Relaxed crystal structures

C6H16NBr (P21), relaxed in r2SCAN+rVV10:
{"group": "P2_1", "cell": {"a": 7.639, "b": 7.928, "c": 7.742, "beta": 116.29}, "sites": [["C", "2a", 0.0908, 0, 0.3418], ["C", "2a", 0.1094, 0.4412, 0.8043], ["C", "2a", 0.2608, 0.456, 0.7284], ["C", "2a", 0.3641, 0.5191, 0.147], ["C", "2a", 0.3845, 0.639, 0.3077], ["C", "2a", 0.388, 0.3366, 0.2114], ["H", "2a", 0.0825, 0.1289, 0.3879], ["H", "2a", 0.0615, 0.5269, 0.0326], ["H", "2a", 0.1014, 0.3111, 0.8471], ["H", "2a", 0.1421, 0.9196, 0.4691], ["H", "2a", 0.1565, 0.6739, 0.9422], ["H", "2a", 0.1954, 0.9961, 0.2811], ["H", "2a", 0.2096, 0.3859, 0.5935], ["H", "2a", 0.2785, 0.5879, 0.6982], ["H", "2a", 0.277, 0.6095, 0.3607], ["H", "2a", 0.2752, 0.3022, 0.2558], ["H", "2a", 0.3808, 0.2488, 0.1], ["H", "2a", 0.3652, 0.7698, 0.2588], ["H", "2a", 0.403, 0.4064, 0.8289], ["H", "2a", 0.471, 0.551, 0.0943], ["H", "2a", 0.4697, 0.8223, 0.6652], ["H", "2a", 0.4699, 0.1259, 0.5734], ["N", "2a", 0.1659, 0.5473, 0.9822], ["Br", "2a", 0.1553, 0.9468, 0.8577]]}

Be9B2C2 (P4/mmm), relaxed in r2SCAN+rVV10:
{"group": "P4/mmm", "cell": {"a": 4.497, "c": 4.544}, "sites": [["C", "1a", 0, 0, 0], ["C", "1c", 0.5, 0.5, 0], ["B", "2e", 0, 0.5, 0.5], ["Be", "1d", 0.5, 0.5, 0.5], ["Be", "8r", 0.2377, 0.2377, 0.2382]]}
